Relaxed structures from a DFT study of Si on Ti's site in TiSi2 (Fddd)

They can include metastable forms and reference structures, such as a clean host or a free molecule. Learned potentials proposed many of the starting structures, and made any amorphous part.

A periodic cell (Si65Ti31), relaxed in PBEsol:
96
Lattice="0 8.1787 -8.4994 0 -8.1787 -8.4994 -9.5211 8.1787 0" pbc="T T T"
Si -1.191 -0.706 -14.877
Ti -1.191 2.047 -14.876
Si -3.579 3.39 -14.878
Si -5.951 4.806 -14.878
Ti -8.338 6.135 -14.876
Si -8.325 8.882 -14.878
Si -2.389 1.339 -12.758
Si -4.761 2.757 -12.76
Ti -7.155 4.081 -12.754
Ti -2.387 4.087 -12.759
Si -4.766 5.423 -12.754
Si -7.138 6.848 -12.754
Ti -9.517 8.186 -12.758
Si -7.142 9.515 -12.759
Si -9.514 10.933 -12.758
Si -0.001 -2.757 -12.748
Si -2.381 -1.328 -12.746
Si -1.193 -4.807 -10.612
Ti -1.191 -2.042 -10.627
Si -3.566 -0.703 -10.622
Si -5.951 0.699 -10.626
Si -1.192 0.723 -10.639
Ti -8.333 2.045 -10.617
Ti -3.569 2.046 -10.634
Si -5.951 3.374 -10.627
Si -1.191 3.371 -10.64
Si -8.334 4.799 -10.622
Si -3.568 4.795 -10.631
Ti -5.952 6.136 -10.627
Ti -1.191 6.135 -10.626
Si -8.335 7.476 -10.631
Si -3.57 7.473 -10.621
Si -5.952 8.899 -10.627
Ti -8.335 10.226 -10.633
Si -8.337 12.975 -10.623
Si -2.389 -5.424 -8.493
Ti -4.758 -4.083 -8.506
Si -2.381 -2.758 -8.508
Si -4.761 -1.337 -8.504
Si -0.001 -1.323 -8.506
Ti -7.145 -0.003 -8.505
Ti -2.371 0.008 -8.494
Si -9.513 1.339 -8.493
Si -4.768 1.341 -8.522
Si -0.015 1.325 -8.518
Si -7.141 2.758 -8.492
Si -2.367 2.77 -8.519
Ti -9.516 4.087 -8.495
Ti -4.747 4.079 -8.499
Ti -0.011 4.087 -8.496
Si -7.137 5.424 -8.499
Si -2.382 5.417 -8.506
Si -4.766 6.848 -8.499
Si -0.002 6.852 -8.508
Ti -7.156 8.193 -8.5
Ti -2.387 8.186 -8.495
Si -4.762 9.514 -8.493
Si -7.136 10.932 -8.521
Si -7.142 13.609 -8.505
Si -1.191 -3.382 -6.377
Ti -3.565 -2.042 -6.376
Si -1.192 -0.821 -6.378
Si -5.953 -0.713 -6.378
Si -3.64 0.656 -6.398
Ti -5.921 2.047 -6.376
Si -8.325 3.39 -6.375
Si -3.634 3.435 -6.359
Si -5.951 4.805 -6.377
Si -1.191 4.91 -6.379
Ti -8.339 6.138 -6.379
Ti -3.565 6.135 -6.378
Si -5.952 7.467 -6.377
Si -8.267 8.838 -6.359
Si -3.578 8.883 -6.375
Ti -5.982 10.226 -6.377
Si -8.266 11.617 -6.399
Si -1.194 2.031 -6.329
Ti -4.749 0.012 -4.254
Ti -0.015 0.013 -4.263
Ti -2.368 4.081 -4.262
Si -4.761 5.431 -4.25
Si -7.142 6.841 -4.251
Si -0.001 -2.757 -4.247
Si -2.382 -1.33 -4.248
Si -2.387 1.305 -4.219
Si -4.767 2.754 -4.232
Ti -7.144 4.096 -4.249
Ti -4.76 8.176 -4.249
Si -7.136 9.519 -4.232
Si -9.518 10.965 -4.221
Si -1.187 0.722 -2.112
Ti -3.57 2.048 -2.118
Si -5.952 3.394 -2.127
Si -3.566 4.796 -2.134
Ti -5.951 6.136 -2.128
Si -8.338 7.476 -2.134
